Relaxed structures from a DFT study of the etch step (*N)2(*NH)SiF + H2(g) → (*N)2SiHF···*NH2 (H2 adding across the Si-N back bond (to *NH)) on β-Si3N4(0001) with 6.0 NH2 and 6.0 NH per nm²

They can include metastable forms and reference structures, such as a clean host or a free molecule. Learned potentials proposed many of the starting structures, and made any amorphous part.

A slab (FH45N68Si45), relaxed in r2SCAN+rVV10 with the first 60 atoms held:
159
Lattice="13.1581 0 0 -6.5791 11.3953 0 0 0 22.5" pbc="T T F"
H 10.907 0.976 6
H 6.859 1.361 6
H 1.971 1.461 6
H 4.328 4.775 6
H 0.28 5.159 6
H 8.55 5.26 6
H -2.251 8.573 6
H 6.859 8.958 6
H 1.971 9.058 6
H 4.546 1.866 6.36
H -0.657 2.727 6.36
H 9.269 3.005 6.359
H -2.033 5.664 6.36
H 5.922 6.525 6.36
H 2.689 6.803 6.359
H 4.546 9.463 6.36
H -0.657 10.323 6.36
H -3.89 10.602 6.359
N 8.772 0 7.197
Si 10.487 0.212 7.197
Si 7.731 1.379 7.197
Si 1.52 2.207 7.197
N -0.203 2.392 7.197
N 4.609 2.426 7.197
N 8.752 2.779 7.197
N 2.193 3.798 7.197
Si 3.908 4.011 7.197
Si 1.152 5.177 7.197
Si 8.099 6.006 7.197
N -1.97 6.225 7.197
N 6.376 6.191 7.197
N 2.173 6.577 7.197
N -4.386 7.597 7.197
Si -2.672 7.809 7.197
Si 7.731 8.975 7.197
Si 1.52 9.804 7.197
N -0.203 9.989 7.197
N 4.609 10.023 7.197
N -4.406 10.375 7.197
N 4.386 0 8.649
N 10.985 1.02 8.649
N 1.97 1.372 8.649
N 6.783 1.406 8.649
Si 5.059 1.591 8.649
Si -1.152 2.42 8.649
Si 9.251 3.586 8.649
N -2.193 3.799 8.649
N 4.406 4.818 8.649
N 0.203 5.205 8.649
N 8.549 5.171 8.649
Si -1.52 5.389 8.649
Si 5.427 6.218 8.649
Si 2.672 7.384 8.649
N 4.386 7.597 8.649
N -2.173 8.617 8.649
N 1.97 8.969 8.649
N 6.782 9.003 8.649
Si 5.059 9.188 8.649
Si -1.152 10.017 8.649
Si -3.908 11.183 8.649
N 8.772 0.001 10.131
Si 10.493 0.2 10.103
Si 7.74 1.392 10.102
Si 1.509 2.217 10.088
N -0.217 2.391 10.097
N 4.618 2.415 10.096
N 8.762 2.794 10.097
N 2.194 3.804 10.123
Si 3.915 4.002 10.102
Si 1.159 5.194 10.101
Si 8.086 6.006 10.101
N -1.96 6.213 10.093
N 6.359 6.186 10.095
N 2.18 6.594 10.096
N -4.385 7.595 10.119
Si -2.666 7.799 10.105
Si 7.736 8.979 10.1
Si 1.504 9.806 10.102
N -0.221 9.99 10.097
N 4.616 10.01 10.094
N -4.4 10.387 10.101
N 1.977 1.396 11.538
N 6.791 8.99 11.547
N 10.991 1.002 11.558
N 6.796 1.421 11.557
Si 5.077 1.587 11.555
Si -1.164 2.406 11.559
Si 9.248 3.607 11.559
N 4.408 4.802 11.558
N 0.217 5.215 11.555
N 8.535 5.179 11.554
Si -1.504 5.391 11.556
Si 5.419 6.206 11.559
Si 2.667 7.404 11.557
N -2.182 8.606 11.558
N 1.953 8.977 11.556
Si 5.077 9.181 11.554
Si -1.169 10.001 11.56
Si -3.912 11.201 11.556
N 4.386 0.004 11.654
N -2.188 3.799 11.655
N 4.385 7.595 11.651
N -0.151 2.406 12.95
N 4.558 2.458 12.936
N 8.75 2.733 12.94
N 6.423 6.204 12.942
N -2.003 6.266 12.929
N 2.167 6.534 12.941
N -0.154 10.021 12.936
N 4.571 10.051 12.935
N -4.467 10.358 12.931
Si 10.481 0.225 13.023
Si 7.73 1.366 13.017
Si 1.536 2.247 12.958
Si 3.898 4.034 13.024
Si 1.136 5.177 13.023
Si 8.124 6.015 13.02
Si -2.686 7.829 13.04
Si 7.71 8.965 13.019
Si 1.541 9.808 13.02
N 8.775 0.002 13.184
N 2.191 3.81 13.172
N -4.394 7.612 13.155
H 9.498 2.704 13.631
H -0.484 3.097 13.623
H -2.375 5.639 13.64
H 2.914 6.502 13.633
H 6.08 6.874 13.629
H 4.176 9.417 13.629
H -0.501 10.682 13.628
H 4.302 1.833 13.69
H -4.165 10.77 13.802
F 2.009 1.41 14.255
N 10.918 1.125 14.432
N 6.733 1.311 14.437
N 4.33 4.916 14.441
N 0.143 5.085 14.43
N 8.699 5.206 14.427
N 6.734 8.894 14.439
N 2.101 8.98 14.429
N -2.173 8.514 14.529
H 11.898 1.31 14.586
H 6.161 2.124 14.618
H 8.382 4.271 14.629
H 5.306 5.129 14.588
H -0.507 5.835 14.615
H 1.77 8.039 14.584
H -1.213 8.829 14.553
H 6.094 9.654 14.616
H -2.765 9.211 14.954
H 10.465 0.818 15.281
H 7.245 1.051 15.27
H 3.881 4.601 15.289
H 0.626 4.796 15.27
H 8.788 5.774 15.256
H 7.224 8.613 15.276
H 2.069 9.525 15.279
H 4.476 0.313 15.659
H 3.776 0.386 15.903

A slab (FH45N68Si45), relaxed in r2SCAN+rVV10 with the first 60 atoms held:
159
Lattice="13.1581 0 0 -6.5791 11.3953 0 0 0 22.5" pbc="T T F"
H 10.907 0.976 6
H 6.859 1.361 6
H 1.971 1.461 6
H 4.328 4.775 6
H 0.28 5.159 6
H 8.55 5.26 6
H -2.251 8.573 6
H 6.859 8.958 6
H 1.971 9.058 6
H 4.546 1.866 6.36
H -0.657 2.727 6.36
H 9.269 3.005 6.359
H -2.033 5.664 6.36
H 5.922 6.525 6.36
H 2.689 6.803 6.359
H 4.546 9.463 6.36
H -0.657 10.323 6.36
H -3.89 10.602 6.359
N 8.772 0 7.197
Si 10.487 0.212 7.197
Si 7.731 1.379 7.197
Si 1.52 2.207 7.197
N -0.203 2.392 7.197
N 4.609 2.426 7.197
N 8.752 2.779 7.197
N 2.193 3.798 7.197
Si 3.908 4.011 7.197
Si 1.152 5.177 7.197
Si 8.099 6.006 7.197
N -1.97 6.225 7.197
N 6.376 6.191 7.197
N 2.173 6.577 7.197
N -4.386 7.597 7.197
Si -2.672 7.809 7.197
Si 7.731 8.975 7.197
Si 1.52 9.804 7.197
N -0.203 9.989 7.197
N 4.609 10.023 7.197
N -4.406 10.375 7.197
N 4.386 0 8.649
N 10.985 1.02 8.649
N 1.97 1.372 8.649
N 6.783 1.406 8.649
Si 5.059 1.591 8.649
Si -1.152 2.42 8.649
Si 9.251 3.586 8.649
N -2.193 3.799 8.649
N 4.406 4.818 8.649
N 0.203 5.205 8.649
N 8.549 5.171 8.649
Si -1.52 5.389 8.649
Si 5.427 6.218 8.649
Si 2.672 7.384 8.649
N 4.386 7.597 8.649
N -2.173 8.617 8.649
N 1.97 8.969 8.649
N 6.782 9.003 8.649
Si 5.059 9.188 8.649
Si -1.152 10.017 8.649
Si -3.908 11.183 8.649
N 8.772 0.001 10.131
Si 10.494 0.2 10.103
Si 7.739 1.391 10.102
Si 1.508 2.215 10.089
N -0.218 2.391 10.098
N 4.617 2.414 10.096
N 8.762 2.793 10.096
N 2.193 3.804 10.124
Si 3.914 4.001 10.101
Si 1.158 5.193 10.101
Si 8.086 6.005 10.102
N -1.961 6.211 10.095
N 6.36 6.186 10.095
N 2.18 6.593 10.096
N -4.386 7.595 10.128
Si -2.666 7.797 10.103
Si 7.737 8.983 10.102
Si 1.505 9.805 10.102
N -0.22 9.99 10.096
N 4.617 10.009 10.095
N -4.402 10.389 10.095
N 1.971 1.389 11.535
N 10.99 1.001 11.559
N 6.794 1.418 11.556
Si 5.075 1.584 11.554
Si -1.161 2.402 11.563
Si 9.25 3.602 11.558
N 4.409 4.8 11.558
N 0.216 5.217 11.556
N 8.536 5.175 11.556
Si -1.505 5.389 11.559
Si 5.417 6.206 11.558
Si 2.667 7.403 11.557
N 4.385 7.595 11.65
N -2.173 8.603 11.555
N 1.952 8.975 11.556
N 6.794 9.004 11.552
Si 5.077 9.182 11.556
Si -1.166 10.004 11.557
Si -3.916 11.196 11.556
N 4.383 0 11.652
N -2.186 3.796 11.659
N 4.557 2.455 12.935
N 8.753 2.725 12.938
N 6.421 6.211 12.942
N -2.016 6.261 12.935
N 2.169 6.528 12.94
N -0.158 10.012 12.937
N 4.565 10.049 12.936
N -4.443 10.344 12.93
Si 10.477 0.224 13.023
Si 7.725 1.363 13.018
Si 1.542 2.232 12.965
N -0.147 2.398 12.953
Si 3.897 4.03 13.023
Si 1.139 5.169 13.02
Si 8.119 6.011 13.019
Si -2.686 7.835 13.024
Si 7.717 8.967 13.022
Si 1.536 9.804 13.021
N 8.77 -0.001 13.184
N 2.19 3.803 13.169
N -4.39 7.603 13.179
H 9.509 2.68 13.622
H -0.479 3.088 13.628
H -2.424 5.63 13.625
H 2.919 6.492 13.629
H 6.086 6.897 13.619
H 4.172 9.415 13.631
H -0.517 10.659 13.636
H 4.295 1.826 13.685
H -3.811 10.454 13.716
F 2.028 1.407 14.257
N 10.912 1.127 14.43
N 6.729 1.31 14.435
N 4.326 4.918 14.437
N 0.142 5.079 14.423
N 8.686 5.182 14.426
N -2.239 8.719 14.437
N 6.718 8.878 14.431
N 2.094 8.976 14.431
H 11.892 1.313 14.584
H 6.147 2.115 14.617
H 8.378 4.23 14.564
H 5.3 5.142 14.579
H -0.522 5.821 14.588
H 1.775 8.03 14.578
H -1.256 8.885 14.597
H 6.093 9.655 14.59
H 10.462 0.818 15.281
H 7.232 1.041 15.27
H 3.882 4.603 15.288
H 0.609 4.792 15.271
H 8.628 5.718 15.281
H -2.706 8.423 15.283
H 7.232 8.653 15.272
H 2.053 9.518 15.283
H 0.576 2.083 16.228
H 0.045 2.39 16.65

A slab (FH45N68Si45), relaxed in r2SCAN+rVV10 with the first 60 atoms held:
159
Lattice="13.1581 0 0 -6.5791 11.3953 0 0 0 22.5" pbc="T T F"
H 10.907 0.976 6
H 6.859 1.361 6
H 1.971 1.461 6
H 4.328 4.775 6
H 0.28 5.159 6
H 8.55 5.26 6
H -2.251 8.573 6
H 6.859 8.958 6
H 1.971 9.058 6
H 4.546 1.866 6.36
H -0.657 2.727 6.36
H 9.269 3.005 6.359
H -2.033 5.664 6.36
H 5.922 6.525 6.36
H 2.689 6.803 6.359
H 4.546 9.463 6.36
H -0.657 10.323 6.36
H -3.89 10.602 6.359
N 8.772 0 7.197
Si 10.487 0.212 7.197
Si 7.731 1.379 7.197
Si 1.52 2.207 7.197
N -0.203 2.392 7.197
N 4.609 2.426 7.197
N 8.752 2.779 7.197
N 2.193 3.798 7.197
Si 3.908 4.011 7.197
Si 1.152 5.177 7.197
Si 8.099 6.006 7.197
N -1.97 6.225 7.197
N 6.376 6.191 7.197
N 2.173 6.577 7.197
N -4.386 7.597 7.197
Si -2.672 7.809 7.197
Si 7.731 8.975 7.197
Si 1.52 9.804 7.197
N -0.203 9.989 7.197
N 4.609 10.023 7.197
N -4.406 10.375 7.197
N 4.386 0 8.649
N 10.985 1.02 8.649
N 1.97 1.372 8.649
N 6.783 1.406 8.649
Si 5.059 1.591 8.649
Si -1.152 2.42 8.649
Si 9.251 3.586 8.649
N -2.193 3.799 8.649
N 4.406 4.818 8.649
N 0.203 5.205 8.649
N 8.549 5.171 8.649
Si -1.52 5.389 8.649
Si 5.427 6.218 8.649
Si 2.672 7.384 8.649
N 4.386 7.597 8.649
N -2.173 8.617 8.649
N 1.97 8.969 8.649
N 6.782 9.003 8.649
Si 5.059 9.188 8.649
Si -1.152 10.017 8.649
Si -3.908 11.183 8.649
N 8.772 0.001 10.131
Si 10.493 0.2 10.103
Si 7.74 1.392 10.102
Si 1.509 2.218 10.087
N -0.217 2.39 10.098
N 4.618 2.416 10.096
N 8.763 2.793 10.097
N 2.193 3.805 10.124
Si 3.915 4.002 10.101
Si 1.159 5.194 10.101
Si 8.086 6.006 10.101
N -1.96 6.212 10.094
N 6.36 6.186 10.095
N 2.18 6.594 10.096
N -4.385 7.594 10.12
Si -2.666 7.799 10.105
Si 7.736 8.979 10.1
Si 1.504 9.806 10.102
N -0.222 9.99 10.097
N 4.617 10.01 10.094
N -4.401 10.387 10.101
N 1.979 1.397 11.536
N 6.79 8.989 11.546
N 10.991 1.002 11.559
N 6.796 1.42 11.556
Si 5.077 1.587 11.553
Si -1.161 2.404 11.562
Si 9.249 3.606 11.56
N 4.407 4.803 11.557
N 0.217 5.214 11.555
N 8.536 5.178 11.554
Si -1.504 5.39 11.557
Si 5.419 6.207 11.558
Si 2.666 7.405 11.557
N -2.182 8.606 11.558
N 1.952 8.977 11.556
Si 5.076 9.181 11.554
Si -1.169 10.002 11.56
Si -3.913 11.201 11.555
N 4.385 0.004 11.653
N -2.186 3.797 11.658
N 4.384 7.595 11.65
N 4.561 2.462 12.934
N 8.749 2.732 12.94
N 6.423 6.204 12.941
N -2.003 6.267 12.929
N 2.166 6.534 12.94
N -0.156 10.021 12.937
N 4.569 10.05 12.935
N -4.472 10.359 12.929
Si 10.479 0.225 13.024
Si 7.728 1.366 13.017
Si 1.543 2.247 12.958
N -0.146 2.4 12.954
Si 3.899 4.036 13.024
Si 1.136 5.177 13.023
Si 8.124 6.015 13.019
Si -2.687 7.829 13.039
Si 7.708 8.964 13.018
Si 1.538 9.807 13.021
N 8.772 0.002 13.183
N 2.192 3.811 13.173
N -4.394 7.611 13.156
H 9.497 2.7 13.631
H -0.48 3.088 13.629
H -2.375 5.641 13.641
H 2.914 6.503 13.632
H 6.081 6.876 13.627
H 4.18 9.417 13.632
H -0.501 10.688 13.626
H 4.316 1.837 13.692
H -4.159 10.763 13.8
F 2.035 1.41 14.251
N 10.913 1.125 14.433
N 6.729 1.31 14.436
N 4.33 4.921 14.439
N 0.143 5.086 14.43
N 8.698 5.205 14.427
N 6.731 8.892 14.437
N 2.094 8.98 14.432
N -2.179 8.519 14.528
H 11.894 1.301 14.595
H 6.163 2.126 14.622
H 8.383 4.268 14.625
H 5.305 5.136 14.588
H -0.507 5.836 14.613
H 1.763 8.038 14.583
H -1.228 8.86 14.554
H 6.099 9.658 14.616
H -2.794 9.184 14.974
H 10.455 0.818 15.279
H 7.239 1.04 15.267
H 3.873 4.622 15.288
H 0.626 4.8 15.27
H 8.783 5.77 15.258
H 7.226 8.617 15.274
H 2.047 9.525 15.281
H 0.723 0.478 16.177
H 0.259 0.23 16.704

A slab (FH45N68Si45), relaxed in r2SCAN+rVV10 with the first 60 atoms held:
159
Lattice="13.1581 0 0 -6.5791 11.3953 0 0 0 22.5" pbc="T T F"
H 10.907 0.976 6
H 6.859 1.361 6
H 1.971 1.461 6
H 4.328 4.775 6
H 0.28 5.159 6
H 8.55 5.26 6
H -2.251 8.573 6
H 6.859 8.958 6
H 1.971 9.058 6
H 4.546 1.866 6.36
H -0.657 2.727 6.36
H 9.269 3.005 6.359
H -2.033 5.664 6.36
H 5.922 6.525 6.36
H 2.689 6.803 6.359
H 4.546 9.463 6.36
H -0.657 10.323 6.36
H -3.89 10.602 6.359
N 8.772 0 7.197
Si 10.487 0.212 7.197
Si 7.731 1.379 7.197
Si 1.52 2.207 7.197
N -0.203 2.392 7.197
N 4.609 2.426 7.197
N 8.752 2.779 7.197
N 2.193 3.798 7.197
Si 3.908 4.011 7.197
Si 1.152 5.177 7.197
Si 8.099 6.006 7.197
N -1.97 6.225 7.197
N 6.376 6.191 7.197
N 2.173 6.577 7.197
N -4.386 7.597 7.197
Si -2.672 7.809 7.197
Si 7.731 8.975 7.197
Si 1.52 9.804 7.197
N -0.203 9.989 7.197
N 4.609 10.023 7.197
N -4.406 10.375 7.197
N 4.386 0 8.649
N 10.985 1.02 8.649
N 1.97 1.372 8.649
N 6.783 1.406 8.649
Si 5.059 1.591 8.649
Si -1.152 2.42 8.649
Si 9.251 3.586 8.649
N -2.193 3.799 8.649
N 4.406 4.818 8.649
N 0.203 5.205 8.649
N 8.549 5.171 8.649
Si -1.52 5.389 8.649
Si 5.427 6.218 8.649
Si 2.672 7.384 8.649
N 4.386 7.597 8.649
N -2.173 8.617 8.649
N 1.97 8.969 8.649
N 6.782 9.003 8.649
Si 5.059 9.188 8.649
Si -1.152 10.017 8.649
Si -3.908 11.183 8.649
Si 10.496 0.192 10.095
Si 7.747 1.37 10.09
Si 1.513 2.189 10.148
N -0.217 2.401 10.084
N 4.629 2.424 10.091
N 8.761 2.782 10.093
N 2.194 3.784 10.131
Si 3.909 4.003 10.1
Si 1.163 5.171 10.098
Si 8.082 6.016 10.097
N -1.946 6.228 10.092
N 6.357 6.192 10.094
N 2.172 6.585 10.093
N -4.385 7.6 10.118
Si -2.666 7.809 10.105
Si 7.741 8.991 10.101
Si 1.501 9.796 10.102
N -0.222 9.989 10.098
N 4.626 10.01 10.099
N -4.394 10.393 10.109
N 2.204 11.381 10.117
N 6.822 1.368 11.538
Si 5.112 1.609 11.546
Si -1.214 2.445 11.478
Si 9.228 3.617 11.54
N 4.368 4.837 11.541
Si -1.492 5.404 11.546
N 10.99 1.01 11.555
N 1.913 1.369 11.626
N 10.942 3.831 11.605
N 0.225 5.16 11.561
N 8.523 5.186 11.551
Si 5.406 6.21 11.552
Si 2.661 7.385 11.558
N -2.183 8.615 11.559
N 1.944 8.96 11.556
N 6.792 8.985 11.55
Si 5.08 9.178 11.557
Si -1.176 10.021 11.56
Si -3.913 11.213 11.581
N 4.392 0.03 11.651
N 4.378 7.601 11.656
N -0.227 2.482 12.918
N 4.787 2.576 12.912
N 8.75 2.726 12.918
N 6.408 6.195 12.94
N -1.994 6.27 12.926
N 2.171 6.492 12.937
N -0.166 10.013 12.944
N 4.579 10.049 12.948
N -4.449 10.321 12.942
Si 10.461 0.208 13.007
Si 7.729 1.362 13.011
Si 3.921 4.034 13.016
Si 1.185 5.101 13.016
Si 8.103 6.015 13.012
Si -2.686 7.832 13.035
Si 7.715 8.948 13.02
Si 1.527 9.798 13.012
N 2.187 11.388 13.147
N 2.219 3.725 13.219
N 8.769 7.592 13.151
Si 1.643 2.068 13.266
H -0.402 3.353 13.445
H -0.704 1.808 13.552
H 4.496 1.943 13.65
H 2.927 6.462 13.622
H 6.066 6.866 13.628
H 4.13 9.411 13.607
H -0.51 10.675 13.637
H -2.309 5.638 13.655
H 9.106 3.147 13.766
H -4.114 10.73 13.803
F 2.96 1.237 13.988
N 11.107 0.979 14.423
N 0.143 5.013 14.397
N 4.301 4.952 14.435
N 6.731 8.846 14.435
N 2.11 8.975 14.415
N 6.799 1.309 14.465
N 8.62 5.176 14.451
N -2.179 8.497 14.538
H 1.002 1.646 14.572
H 5.269 5.165 14.621
H -0.464 5.796 14.594
H 1.8 8.026 14.567
H -1.213 8.798 14.557
H 6.057 9.577 14.598
H 6.199 2.082 14.704
H 7.981 4.479 14.81
H 10.58 1.686 14.912
H -2.754 9.223 14.939
H 11.607 0.395 15.076
H 0.584 4.66 15.235
H 8.873 5.813 15.196
H 7.287 0.946 15.271
H 3.818 4.642 15.266
H 7.227 8.594 15.279
H 2.079 9.515 15.268

A slab (FH45N68Si45), relaxed in r2SCAN+rVV10 with the first 60 atoms held:
159
Lattice="13.1581 0 0 -6.5791 11.3953 0 0 0 22.5" pbc="T T F"
H 10.907 0.976 6
H 6.859 1.361 6
H 1.971 1.461 6
H 4.328 4.775 6
H 0.28 5.159 6
H 8.55 5.26 6
H -2.251 8.573 6
H 6.859 8.958 6
H 1.971 9.058 6
H 4.546 1.866 6.36
H -0.657 2.727 6.36
H 9.268 3.005 6.359
H -2.033 5.664 6.36
H 5.922 6.525 6.36
H 2.69 6.803 6.359
H 4.546 9.463 6.36
H -0.657 10.323 6.36
H -3.89 10.602 6.359
N 8.772 0 7.197
Si 10.487 0.212 7.197
Si 7.731 1.378 7.197
Si 1.52 2.207 7.197
N -0.203 2.392 7.197
N 4.609 2.426 7.197
N 8.752 2.779 7.197
N 2.193 3.798 7.197
Si 3.908 4.011 7.197
Si 1.152 5.177 7.197
Si 8.099 6.006 7.197
N -1.97 6.225 7.197
N 6.376 6.19 7.197
N 2.173 6.577 7.197
N -4.386 7.597 7.197
Si -2.672 7.809 7.197
Si 7.731 8.975 7.197
Si 1.52 9.804 7.197
N -0.203 9.989 7.197
N 4.609 10.023 7.197
N -4.406 10.375 7.197
N 4.386 0 8.649
N 10.985 1.02 8.649
N 1.97 1.372 8.649
N 6.782 1.406 8.649
Si 5.059 1.591 8.649
Si -1.152 2.42 8.649
Si 9.251 3.586 8.649
N -2.193 3.798 8.649
N 4.406 4.818 8.649
N 0.203 5.205 8.649
N 8.549 5.171 8.649
Si -1.52 5.39 8.649
Si 5.427 6.218 8.649
Si 2.672 7.384 8.649
N 4.386 7.597 8.649
N -2.173 8.617 8.649
N 1.97 8.969 8.649
N 6.782 9.003 8.649
Si 5.059 9.188 8.649
Si -1.152 10.017 8.649
Si -3.908 11.183 8.649
Si 10.497 0.191 10.096
Si 7.747 1.37 10.091
Si 1.512 2.188 10.149
N -0.219 2.401 10.086
N 4.629 2.423 10.092
N 8.759 2.783 10.091
N 2.193 3.784 10.131
Si 3.909 4.002 10.1
Si 1.162 5.171 10.098
Si 8.081 6.016 10.097
N -1.947 6.225 10.093
N 6.358 6.192 10.094
N 2.171 6.585 10.092
N -4.384 7.6 10.127
Si -2.664 7.807 10.105
Si 7.742 8.993 10.103
Si 1.501 9.795 10.103
N -0.221 9.989 10.098
N 4.627 10.009 10.099
N -4.395 10.394 10.106
N 2.205 11.381 10.119
N 6.822 1.37 11.539
Si 5.11 1.608 11.548
Si -1.213 2.439 11.481
Si 9.226 3.615 11.538
N 4.369 4.835 11.541
Si -1.494 5.401 11.549
N 10.991 1.004 11.559
N 1.911 1.368 11.624
N 10.94 3.826 11.611
N 0.223 5.161 11.561
N 8.521 5.183 11.551
Si 5.405 6.209 11.551
Si 2.66 7.383 11.558
N -2.175 8.612 11.559
N 1.944 8.959 11.558
N 6.795 8.99 11.554
Si 5.082 9.175 11.556
Si -1.174 10.024 11.56
Si -3.918 11.212 11.582
N 4.389 0.028 11.652
N 4.377 7.599 11.652
N -0.226 2.473 12.919
N 4.79 2.574 12.914
N 8.748 2.721 12.915
N 6.408 6.204 12.936
N -2.008 6.262 12.93
N 2.171 6.488 12.937
N -0.166 10.006 12.944
N 4.577 10.041 12.946
N -4.445 10.316 12.938
Si 10.462 0.199 13.011
Si 7.726 1.355 13.013
Si 3.922 4.032 13.015
Si 1.187 5.095 13.014
Si 8.101 6.009 13.013
Si -2.683 7.838 13.027
Si 7.72 8.947 13.023
Si 1.525 9.793 13.015
N 2.221 3.722 13.216
N 8.774 7.584 13.184
N 2.188 11.384 13.153
Si 1.651 2.057 13.273
H -0.392 3.344 13.449
H -0.701 1.802 13.552
H 4.492 1.941 13.649
H -2.385 5.625 13.627
H 2.93 6.454 13.619
H 6.07 6.878 13.623
H 4.13 9.403 13.606
H -0.528 10.647 13.646
H 9.234 3.033 13.744
H -3.86 10.494 13.746
F 2.96 1.236 13.981
N 11.104 0.957 14.434
N 0.137 5 14.388
N 4.304 4.954 14.433
N 8.619 5.154 14.443
N -2.234 8.694 14.45
N 6.718 8.837 14.431
N 2.108 8.969 14.416
N 6.802 1.303 14.467
H 1.007 1.669 14.588
H 5.274 5.163 14.612
H -0.498 5.766 14.556
H 1.806 8.018 14.567
H -1.257 8.872 14.625
H 6.045 9.574 14.57
H 6.193 2.066 14.714
H 8.053 4.355 14.697
H 11.691 0.4 15.037
H 10.583 1.631 14.971
H 0.572 4.667 15.237
H 8.691 5.774 15.241
H 7.269 0.909 15.27
H 3.83 4.633 15.266
H -2.735 8.453 15.292
H 7.229 8.647 15.282
H 2.099 9.507 15.271
